Relaxed structures from a DFT study of CaF2 (Fm-3m); fluorite-type structure, in tension along [111]

They can include metastable forms, forms that only their symmetry keeps from distorting, and reference structures, such as a clean host or a free molecule. Many lattices were held, and may come from another functional.

The crystal (CaF2), relaxed in r2SCAN with its tensile strain held at 1% and its other strains free:
{"group": "R-3m", "cell": {"a": 3.831, "c": 9.508}, "sites": [["Ca", "3a", 0, 0, 0], ["F", "6c", 0, 0, 0.2494]]}

The crystal (CaF2), relaxed in r2SCAN with its tensile strain held at 2.5% and its other strains free:
{"group": "R-3m", "cell": {"a": 3.813, "c": 9.649}, "sites": [["Ca", "3a", 0, 0, 0], ["F", "6c", 0, 0, 0.2488]]}

The crystal (CaF2), relaxed in r2SCAN with its tensile strain held at 5% and its other strains free:
{"group": "R-3m", "cell": {"a": 3.785, "c": 9.884}, "sites": [["Ca", "3a", 0, 0, 0], ["F", "6c", 0, 0, 0.2482]]}

The crystal (CaF2), relaxed in r2SCAN with its tensile strain held at 7.5% and its other strains free:
{"group": "R-3m", "cell": {"a": 3.759, "c": 10.12}, "sites": [["Ca", "3a", 0, 0, 0], ["F", "6c", 0, 0, 0.2481]]}

The crystal (CaF2), relaxed in r2SCAN with its tensile strain held at 10% and its other strains free:
{"group": "R-3m", "cell": {"a": 3.735, "c": 10.355}, "sites": [["Ca", "3a", 0, 0, 0], ["F", "6c", 0, 0, 0.2484]]}

The crystal (CaF2), relaxed in r2SCAN with its tensile strain held at 12.5% and its other strains free:
{"group": "R-3m", "cell": {"a": 3.713, "c": 10.59}, "sites": [["Ca", "3a", 0, 0, 0], ["F", "6c", 0, 0, 0.2489]]}

The crystal (CaF2), relaxed in r2SCAN with its tensile strain held at 17.5% and its other strains free:
{"group": "R-3m", "cell": {"a": 3.677, "c": 11.061}, "sites": [["Ca", "3a", 0, 0, 0], ["F", "6c", 0, 0, 0.2507]]}

The crystal (CaF2), relaxed in r2SCAN with its tensile strain held at 20% and its other strains free:
{"group": "R-3m", "cell": {"a": 3.661, "c": 11.296}, "sites": [["Ca", "3a", 0, 0, 0], ["F", "6c", 0, 0, 0.2518]]}

The crystal (CaF2), relaxed in r2SCAN with its tensile strain held at 15% and its other strains free:
{"group": "R-3m", "cell": {"a": 3.693, "c": 10.826}, "sites": [["Ca", "3a", 0, 0, 0], ["F", "6c", 0, 0, 0.2497]]}

The crystal (CaF2), relaxed in PBEsol with its tensile strain held at 1% and its other strains free:
{"group": "R-3m", "cell": {"a": 3.818, "c": 9.477}, "sites": [["Ca", "3a", 0, 0, 0], ["F", "6c", 0, 0, 0.2495]]}

The crystal (CaF2), relaxed in PBEsol with its tensile strain held at 2.5% and its other strains free:
{"group": "R-3m", "cell": {"a": 3.8, "c": 9.618}, "sites": [["Ca", "3a", 0, 0, 0], ["F", "6c", 0, 0, 0.2488]]}

The crystal (CaF2), relaxed in PBEsol with its tensile strain held at 5% and its other strains free:
{"group": "R-3m", "cell": {"a": 3.772, "c": 9.853}, "sites": [["Ca", "3a", 0, 0, 0], ["F", "6c", 0, 0, 0.2483]]}

The crystal (CaF2), relaxed in PBEsol with its tensile strain held at 7.5% and its other strains free:
{"group": "R-3m", "cell": {"a": 3.746, "c": 10.087}, "sites": [["Ca", "3a", 0, 0, 0], ["F", "6c", 0, 0, 0.2483]]}

The crystal (CaF2), relaxed in PBEsol with its tensile strain held at 10% and its other strains free:
{"group": "R-3m", "cell": {"a": 3.721, "c": 10.322}, "sites": [["Ca", "3a", 0, 0, 0], ["F", "6c", 0, 0, 0.2487]]}

The crystal (CaF2), relaxed in PBEsol with its tensile strain held at 12.5% and its other strains free:
{"group": "R-3m", "cell": {"a": 3.7, "c": 10.556}, "sites": [["Ca", "3a", 0, 0, 0], ["F", "6c", 0, 0, 0.2494]]}

The crystal (CaF2), relaxed in PBEsol with its tensile strain held at 17.5% and its other strains free:
{"group": "R-3m", "cell": {"a": 3.663, "c": 11.026}, "sites": [["Ca", "3a", 0, 0, 0], ["F", "6c", 0, 0, 0.2512]]}

The crystal (CaF2), relaxed in PBEsol with its tensile strain held at 15% and its other strains free:
{"group": "R-3m", "cell": {"a": 3.68, "c": 10.791}, "sites": [["Ca", "3a", 0, 0, 0], ["F", "6c", 0, 0, 0.2501]]}

The crystal (CaF2), relaxed in RPBE with its tensile strain held at 1% and its other strains free:
{"group": "R-3m", "cell": {"a": 3.952, "c": 9.811}, "sites": [["Ca", "3a", 0, 0, 0], ["F", "6c", 0, 0, 0.2497]]}

The crystal (CaF2), relaxed in RPBE with its tensile strain held at 2.5% and its other strains free:
{"group": "R-3m", "cell": {"a": 3.932, "c": 9.956}, "sites": [["Ca", "3a", 0, 0, 0], ["F", "6c", 0, 0, 0.2494]]}

The crystal (CaF2), relaxed in RPBE with its tensile strain held at 5% and its other strains free:
{"group": "R-3m", "cell": {"a": 3.901, "c": 10.199}, "sites": [["Ca", "3a", 0, 0, 0], ["F", "6c", 0, 0, 0.2495]]}

The crystal (CaF2), relaxed in RPBE with its tensile strain held at 7.5% and its other strains free:
{"group": "R-3m", "cell": {"a": 3.873, "c": 10.442}, "sites": [["Ca", "3a", 0, 0, 0], ["F", "6c", 0, 0, 0.25]]}

The crystal (CaF2), relaxed in RPBE with its tensile strain held at 10% and its other strains free:
{"group": "R-3m", "cell": {"a": 3.848, "c": 10.685}, "sites": [["Ca", "3a", 0, 0, 0], ["F", "6c", 0, 0, 0.2506]]}

The crystal (CaF2), relaxed in RPBE with its tensile strain held at 12.5% and its other strains free:
{"group": "R-3m", "cell": {"a": 3.825, "c": 10.928}, "sites": [["Ca", "3a", 0, 0, 0], ["F", "6c", 0, 0, 0.2515]]}

The crystal (CaF2), relaxed in RPBE with its tensile strain held at 15% and its other strains free:
{"group": "R-3m", "cell": {"a": 3.804, "c": 11.171}, "sites": [["Ca", "3a", 0, 0, 0], ["F", "6c", 0, 0, 0.2525]]}

The crystal (CaF2), relaxed in RPBE with its tensile strain held at 13.75% and its other strains free:
{"group": "R-3m", "cell": {"a": 3.814, "c": 11.049}, "sites": [["Ca", "3a", 0, 0, 0], ["F", "6c", 0, 0, 0.252]]}

The crystal (CaF2), relaxed in RPBE with its tensile strain held at 11.54% and its other strains free:
{"group": "R-3m", "cell": {"a": 3.833, "c": 10.834}, "sites": [["Ca", "3a", 0, 0, 0], ["F", "6c", 0, 0, 0.2511]]}
